Relaxed structures from a DFT study of these cases:
- (cyclopentadienyl)tris(dimethylamido)hafnium adsorbed on a full inhibitor layer of butanal (bound by butanal → C4H7O* + ½ H2; 4.0 per nm²) on bare W(110)
- the reaction HfCp(NMe2)3 → C11H22HfN3* + H* (by C-H scission; HfCp(NMe2)3 = (cyclopentadienyl)tris(dimethylamido)hafnium) at a full inhibitor layer of butanal (bound by butanal → C4H7O* + ½ H2; 4.0 per nm²) on bare W(110)
- the reaction HfCp(NMe2)3 → Hf(C5H5)(NMe2)2* + NMe2* (HfCp(NMe2)3 = (cyclopentadienyl)tris(dimethylamido)hafnium) at a full inhibitor layer of butanal (bound by butanal → C4H7O* + ½ H2; 4.0 per nm²) on bare W(110)
- the reaction [C4H7O]* + HfCp(NMe2)3 → NMe2* + [C4H7O]Hf(C5H5)(NMe2)2* (HfCp(NMe2)3 = (cyclopentadienyl)tris(dimethylamido)hafnium) at a full inhibitor layer of butanal (bound by butanal → C4H7O* + ½ H2; 4.0 per nm²) on bare W(110)
- (cyclopentadienyl)tris(dimethylamido)hafnium adsorbed on a full inhibitor layer of butanal (bound by butanal → C4H7O* + ½ H2; 4.0 per nm²), less one molecule per cell, on bare W(110)
- the reaction HfCp(NMe2)3 → C11H22HfN3* + H* (by C-H scission; HfCp(NMe2)3 = (cyclopentadienyl)tris(dimethylamido)hafnium) at a full inhibitor layer of butanal (bound by butanal → C4H7O* + ½ H2; 4.0 per nm²), less one molecule per cell, on bare W(110)

They can include metastable forms and reference structures, such as a clean host or a free molecule. Learned potentials proposed many of the starting structures, and made any amorphous part.

A slab (C31H58HfN3O5W84), relaxed in r2SCAN+rVV10 with the first 42 atoms held:
182
Lattice="12.9382 0 0 -5.9863 11.47 0 0 0 30" pbc="T T F"
W 3.862 0.273 6
W 11.586 0.819 6
W 6.373 1.365 6
W 1.159 1.912 6
W 8.883 2.458 6
W 3.669 3.004 6
W -1.545 3.55 6
W 6.179 4.096 6
W 0.965 4.643 6
W 8.69 5.189 6
W 3.476 5.735 6
W -1.738 6.281 6
W 5.986 6.827 6
W 0.772 7.374 6
W 8.497 7.92 6
W 3.283 8.466 6
W -1.931 9.012 6
W 5.793 9.558 6
W 0.579 10.104 6
W -4.635 10.651 6
W 3.09 11.197 6
W 0 0 8.235
W 7.724 0.546 8.235
W 2.51 1.092 8.235
W 10.235 1.639 8.235
W 5.021 2.185 8.235
W -0.193 2.731 8.235
W 7.531 3.277 8.235
W 2.317 3.823 8.235
W 10.042 4.37 8.235
W 4.828 4.916 8.235
W -0.386 5.462 8.235
W 7.338 6.008 8.235
W 2.124 6.554 8.235
W -3.09 7.101 8.235
W 4.635 7.647 8.235
W -0.579 8.193 8.235
W 7.145 8.739 8.235
W 1.931 9.285 8.235
W -3.283 9.832 8.235
W 4.441 10.378 8.235
W -0.772 10.924 8.235
W 6.375 1.353 10.409
W 8.698 5.185 10.419
W 3.086 11.205 10.447
W 3.862 0.264 10.485
W 11.607 0.821 10.482
W 1.174 1.905 10.469
W 8.88 2.465 10.474
W 3.662 3.015 10.496
W -1.542 3.555 10.453
W 6.185 4.087 10.488
W 0.957 4.647 10.475
W 3.483 5.723 10.487
W -1.75 6.287 10.484
W 5.967 6.815 10.499
W 0.759 7.381 10.454
W 8.493 7.903 10.486
W 3.277 8.467 10.47
W -1.957 9.01 10.45
W 5.8 9.539 10.477
W 0.567 10.112 10.473
W -4.647 10.646 10.497
W 10.25 1.639 12.554
W 5.026 2.162 12.627
W 7.542 3.261 12.575
W 2.288 3.836 12.644
W -0.386 5.445 12.57
W 7.314 5.962 12.63
W -3.086 7.108 12.622
W 1.939 9.286 12.556
W -0.782 10.909 12.583
W 6.954 11.463 12.646
W 2.526 1.078 12.695
W 4.59 7.648 12.658
W 7.085 8.741 12.72
W -3.303 9.814 12.654
W 4.413 10.406 12.726
W 7.697 0.535 12.768
W -0.17 2.71 12.794
W 10.025 4.35 12.763
W 4.814 4.901 12.821
W 2.112 6.591 12.758
W -0.606 8.183 12.77
C 9.484 0.441 14.42
C -1.157 4.23 14.444
O 3.504 4.187 14.381
C 1.199 8.101 14.444
O 5.929 8.104 14.357
H 10.007 1.438 14.612
C 3.93 1.767 14.565
C 4.376 3.143 14.648
C 6.844 7.09 14.628
O 8.131 0.56 14.7
H 2.794 1.702 14.675
O 10.418 4.336 14.693
H -0.631 5.216 14.663
C 6.347 5.714 14.65
O -0.156 8.259 14.697
H 1.75 9.073 14.655
H 5.241 5.766 14.818
H -3.284 6.861 14.87
C 1.91 6.913 14.946
H -3.69 9.311 14.882
C 4.28 10.764 14.909
C -0.43 3.063 14.967
H 12.168 0.281 15.198
H -1.42 11.286 15.216
H 7.038 3.757 15.302
H -1.146 2.364 15.402
H 5.073 3.382 15.442
H 1.194 6.208 15.375
H 7.581 7.387 15.378
H 3.634 10.039 15.41
H 1.429 4.017 15.513
H 3.787 7.839 15.467
H -2.012 9.454 15.508
C 4.619 0.853 15.571
H 5.685 1.104 15.606
H -1.684 7.024 15.636
C 7.032 4.797 15.66
H 8.087 5.075 15.728
C -3.051 9.327 15.823
C 5.498 11.085 15.756
C -2.751 6.972 15.868
C 3.066 7.139 15.902
H 6.052 10.158 15.929
C 0.693 3.337 15.95
H 3.595 6.189 16.028
H 1.227 2.398 16.14
H -2.964 6.043 16.394
H -3.373 10.209 16.379
N -3.237 8.118 16.572
H 2.922 0.818 16.931
H 10.458 1.144 16.913
C 4.006 0.965 16.966
H 5.308 4.626 16.989
C 6.372 4.873 17.038
C 11.101 0.276 17.083
H -0.331 4.87 17.107
H 2.111 8.623 17.165
C 0.179 3.915 17.27
C 2.612 7.657 17.264
H 4.187 1.957 17.39
H 6.441 5.886 17.443
H 4.419 0.218 17.646
H 11.974 0.613 17.647
H -0.726 8.27 17.559
H -5.31 10.571 17.557
H -0.538 3.238 17.742
H 6.844 4.189 17.746
H 1.904 6.964 17.729
H 4.562 11.044 17.714
H -0.066 9.888 17.82
H 3.457 7.788 17.946
H 6.577 8.141 17.881
H 0.997 4.09 17.975
H 9.807 4.574 18.347
H 8.47 5.722 18.307
C -0.473 9.003 18.333
C 7.705 9.97 18.449
Hf -3.296 8.307 18.641
C 7.154 8.678 18.62
C 9.302 5.366 18.922
H 0.337 8.576 18.941
N -2.735 6.453 19.237
N -1.626 9.336 19.159
H -1.047 5.229 19.552
C -4.551 10.316 19.633
H 8.872 4.901 19.824
H -4.014 11.237 19.802
H -0.867 11.21 19.788
C 7.499 8.224 19.917
C -1.625 6.017 20.054
C -1.248 10.262 20.2
H -0.957 6.852 20.264
H 7.23 7.272 20.351
C -4.673 9.239 20.542
H -0.444 9.845 20.824
H -2.091 10.488 20.852
H -1.969 5.604 21.015
H -4.249 9.189 21.535

A slab (C31H58HfN3O5W84), relaxed in r2SCAN+rVV10 with the first 42 atoms held:
182
Lattice="12.9382 0 0 -5.9863 11.47 0 0 0 30" pbc="T T F"
W 3.862 0.273 6
W 11.586 0.819 6
W 6.373 1.365 6
W 1.159 1.912 6
W 8.883 2.458 6
W 3.669 3.004 6
W -1.545 3.55 6
W 6.179 4.096 6
W 0.965 4.643 6
W 8.69 5.189 6
W 3.476 5.735 6
W -1.738 6.281 6
W 5.986 6.827 6
W 0.772 7.374 6
W 8.497 7.92 6
W 3.283 8.466 6
W -1.931 9.012 6
W 5.793 9.558 6
W 0.579 10.104 6
W -4.635 10.651 6
W 3.09 11.197 6
W 0 0 8.235
W 7.724 0.546 8.235
W 2.51 1.092 8.235
W 10.235 1.639 8.235
W 5.021 2.185 8.235
W -0.193 2.731 8.235
W 7.531 3.277 8.235
W 2.317 3.823 8.235
W 10.042 4.37 8.235
W 4.828 4.916 8.235
W -0.386 5.462 8.235
W 7.338 6.008 8.235
W 2.124 6.554 8.235
W -3.09 7.101 8.235
W 4.635 7.647 8.235
W -0.579 8.193 8.235
W 7.145 8.739 8.235
W 1.931 9.285 8.235
W -3.283 9.832 8.235
W 4.441 10.378 8.235
W -0.772 10.924 8.235
W 6.375 1.352 10.411
W 8.698 5.183 10.416
W -1.957 9.011 10.45
W 3.085 11.204 10.447
W 3.862 0.265 10.485
W 11.607 0.821 10.482
W 1.173 1.905 10.47
W 8.878 2.464 10.473
W 3.661 3.015 10.497
W -1.542 3.556 10.451
W 6.184 4.085 10.487
W 0.958 4.649 10.475
W 3.483 5.724 10.487
W -1.75 6.29 10.484
W 5.967 6.815 10.496
W 0.758 7.382 10.455
W 8.493 7.903 10.484
W 3.275 8.466 10.471
W 5.799 9.54 10.479
W 0.566 10.111 10.477
W -4.647 10.646 10.497
W 10.25 1.64 12.551
W 5.028 2.157 12.63
W 7.541 3.26 12.575
W 2.291 3.837 12.644
W -0.384 5.446 12.569
W 7.315 5.965 12.617
W -3.09 7.113 12.622
W 1.937 9.282 12.562
W -3.304 9.817 12.641
W -0.785 10.907 12.587
W 2.526 1.079 12.695
W 4.592 7.646 12.662
W 7.086 8.737 12.723
W 4.412 10.402 12.721
W 6.953 11.463 12.651
W 7.699 0.531 12.77
W -0.173 2.712 12.788
W 10.028 4.351 12.754
W 4.818 4.903 12.811
W 2.113 6.591 12.763
W -0.612 8.183 12.786
C 9.498 0.44 14.418
C -1.144 4.23 14.444
O 3.522 4.178 14.375
O 5.934 8.089 14.366
C 1.187 8.091 14.452
H 10.009 1.445 14.603
C 3.923 1.757 14.572
C 6.371 5.697 14.642
C 6.859 7.077 14.622
O 8.146 0.54 14.7
H 2.785 1.702 14.671
C 4.381 3.127 14.661
O 10.43 4.328 14.683
H -0.625 5.219 14.665
O -0.171 8.239 14.71
H 1.733 9.063 14.67
H 5.277 5.723 14.862
H -3.277 6.833 14.925
C 1.907 6.905 14.949
C 4.319 10.779 14.902
C -0.419 3.063 14.965
H 12.187 0.351 15.101
H -3.695 9.287 15.071
H 7.048 3.717 15.216
H -1.486 11.255 15.215
H -1.135 2.373 15.412
H 1.195 6.19 15.37
H 7.598 7.374 15.368
H 3.703 10.047 15.43
H 5.077 3.372 15.458
H 1.47 3.984 15.459
H 8.201 4.987 15.5
H 3.763 7.857 15.496
C 4.592 0.821 15.572
H 5.665 1.04 15.6
C 7.136 4.757 15.57
C 5.562 11.139 15.696
H -1.733 6.961 15.787
H -2.056 9.367 15.767
C 0.735 3.315 15.916
C 3.047 7.145 15.922
H 6.157 10.236 15.853
C -2.813 6.883 15.957
C -3.111 9.238 16.029
H 1.257 2.367 16.084
H 3.591 6.204 16.056
H -3.049 5.927 16.42
H -3.43 10.088 16.634
N -3.336 7.984 16.703
H 2.91 0.789 16.948
H 10.523 1.176 16.88
C 11.208 0.337 17.029
C 3.991 0.949 16.971
C 6.683 4.856 17.024
H 5.61 4.666 17.127
H -0.208 4.866 17.108
H 2.023 8.601 17.172
C 0.282 3.899 17.254
C 2.56 7.654 17.278
H 6.363 8.579 17.274
H 4.164 1.95 17.375
H 6.884 5.857 17.414
H 12.096 0.721 17.537
H -0.935 8.549 17.61
H 4.425 0.222 17.661
H 7.22 4.143 17.651
H 1.874 6.938 17.739
H 4.734 11.096 17.701
H -0.434 3.24 17.751
H 1.13 4.052 17.927
H 3.394 7.819 17.967
H -5.165 10.759 17.98
C 6.775 8.786 18.252
H -2.388 4.645 18.512
H -1.699 6.269 18.531
C -0.788 8.896 18.635
H -0.344 9.903 18.585
C 7.522 9.928 18.621
Hf -3.775 8.051 18.711
C -2.324 5.572 19.099
H -0.032 8.245 19.103
N 9.29 6.123 19.352
H 6.184 6.991 19.415
C 6.691 7.943 19.381
N -2.028 8.891 19.39
H 8.435 4.219 19.651
H -1.791 5.344 20.034
C -5.055 9.797 19.985
C 8.52 5.197 20.147
H 7.513 5.569 20.328
C 7.37 8.569 20.456
H -4.482 10.513 20.553
C -1.783 9.357 20.739
H -1.46 10.411 20.757
H 8.997 5.015 21.122
H -0.988 8.772 21.226
H -2.676 9.269 21.361
H 7.487 8.167 21.452

A slab (C31H58HfN3O5W84), relaxed in r2SCAN+rVV10 with the first 42 atoms held:
182
Lattice="12.9382 0 0 -5.9863 11.47 0 0 0 30" pbc="T T F"
W 3.862 0.273 6
W 11.586 0.819 6
W 6.373 1.365 6
W 1.159 1.912 6
W 8.883 2.458 6
W 3.669 3.004 6
W -1.545 3.55 6
W 6.179 4.096 6
W 0.965 4.643 6
W 8.69 5.189 6
W 3.476 5.735 6
W -1.738 6.281 6
W 5.986 6.827 6
W 0.772 7.374 6
W 8.497 7.92 6
W 3.283 8.466 6
W -1.931 9.012 6
W 5.793 9.558 6
W 0.579 10.104 6
W -4.635 10.651 6
W 3.09 11.197 6
W 0 0 8.235
W 7.724 0.546 8.235
W 2.51 1.092 8.235
W 10.235 1.639 8.235
W 5.021 2.185 8.235
W -0.193 2.731 8.235
W 7.531 3.277 8.235
W 2.317 3.823 8.235
W 10.042 4.37 8.235
W 4.828 4.916 8.235
W -0.386 5.462 8.235
W 7.338 6.008 8.235
W 2.124 6.554 8.235
W -3.09 7.101 8.235
W 4.635 7.647 8.235
W -0.579 8.193 8.235
W 7.145 8.739 8.235
W 1.931 9.285 8.235
W -3.283 9.832 8.235
W 4.441 10.378 8.235
W -0.772 10.924 8.235
W 6.375 1.355 10.405
W -1.546 3.55 10.448
W 8.697 5.191 10.426
W 0.761 7.375 10.447
W 3.858 0.254 10.477
W 11.599 0.821 10.485
W 1.169 1.906 10.452
W 8.876 2.463 10.476
W 3.662 3.014 10.492
W 6.183 4.089 10.49
W 0.956 4.645 10.467
W 3.484 5.721 10.485
W -1.747 6.277 10.481
W 5.966 6.821 10.505
W 8.495 7.923 10.511
W 3.275 8.468 10.472
W -1.953 9.001 10.454
W 5.796 9.537 10.485
W 0.571 10.114 10.471
W -4.653 10.652 10.49
W 3.09 11.199 10.451
W 0.013 0.018 12.619
W 10.231 1.635 12.565
W 5.011 2.15 12.623
W 7.534 3.26 12.573
W 2.273 3.828 12.634
W -0.39 5.424 12.561
W 7.297 5.964 12.635
W -3.067 7.056 12.628
W 1.936 9.279 12.567
W -0.778 10.911 12.57
W 2.507 1.071 12.677
W 2.111 6.581 12.747
W 4.589 7.623 12.661
W -0.562 8.154 12.736
W 7.673 0.535 12.752
W -0.183 2.692 12.792
W 10.028 4.33 12.767
W 4.795 4.878 12.83
W 7.093 8.715 12.762
W -3.341 9.818 12.809
W 4.38 10.405 12.777
H -1.639 9.683 13.685
H 6.156 10.212 13.703
C 9.377 0.487 14.446
C -1.175 4.23 14.45
O 3.471 4.163 14.374
O 5.854 8 14.38
C 3.87 1.734 14.54
H -2.114 7.37 14.496
C 1.193 8.028 14.481
H 2.725 1.72 14.618
C 4.341 3.107 14.625
C 6.295 5.609 14.647
O 8.023 0.657 14.692
H 9.943 1.443 14.674
O 10.402 4.36 14.709
H -0.631 5.202 14.675
H 9.145 6.645 14.702
C 6.757 6.987 14.658
O -0.156 8.102 14.711
H 1.7 9.018 14.693
H 5.184 5.64 14.798
C -3.79 9.42 14.844
C 1.944 6.856 14.949
C -0.468 3.039 14.96
C 4.06 10.748 14.953
C -2.975 7.218 15.204
H 6.988 3.652 15.3
H -1.199 2.351 15.39
H 5.021 3.329 15.439
H 1.251 6.122 15.368
H 7.474 7.286 15.422
H 3.322 10.075 15.394
H -4.241 10.28 15.356
H -1.64 11.256 15.354
H 11.898 0.223 15.501
H 1.418 3.935 15.515
H 3.81 7.808 15.458
C 4.459 0.841 15.626
C 6.993 4.695 15.65
H 5.537 1.031 15.693
H 8.052 4.965 15.691
N -3.45 8.467 15.736
C 0.657 3.279 15.948
C 3.11 7.087 15.89
C 5.187 10.991 15.938
H 3.656 6.144 15.993
H -2.565 6.549 15.959
H 1.16 2.325 16.139
H 5.726 10.052 16.084
H -0.913 8.676 16.782
H 2.719 0.851 16.916
C 3.78 1.113 16.966
H 5.322 4.475 17.038
C 6.371 4.782 17.045
H 10.079 0.981 17.112
H -0.315 4.847 17.087
H 3.843 2.174 17.228
H 2.223 8.563 17.207
H -0.071 10.166 17.171
H -5.369 10.939 17.158
C 10.647 0.059 17.268
C 0.156 3.875 17.263
C 2.685 7.575 17.273
H 6.395 5.81 17.418
H 6.604 8.444 17.355
H 8.579 6.025 17.581
C -0.543 9.281 17.624
H -0.591 3.226 17.73
H 9.91 4.883 17.739
H 1.959 6.895 17.728
H 3.988 10.805 17.736
H 4.226 0.528 17.767
H 6.904 4.147 17.758
H 3.544 7.657 17.946
Hf -3.24 8.672 17.914
H 11.45 0.273 17.976
H 0.973 4.024 17.975
C -5.204 10.262 17.982
H 0.234 8.688 18.12
C 7.226 8.941 18.086
C 9.393 5.715 18.242
N -2.651 6.822 18.503
N -1.606 9.643 18.549
H -1.055 5.589 19.123
C -4.446 10.531 19.139
H 8.938 5.322 19.165
C 7.676 8.398 19.313
H -3.912 11.447 19.34
H -0.575 11.296 19.363
C -1.628 6.461 19.463
H -0.935 7.288 19.616
H 7.467 7.406 19.684
C -1.11 10.388 19.675
C -4.471 9.379 19.96
H -0.396 9.788 20.258
H -1.924 10.681 20.339
H -2.068 6.199 20.438
H -3.966 9.258 20.907
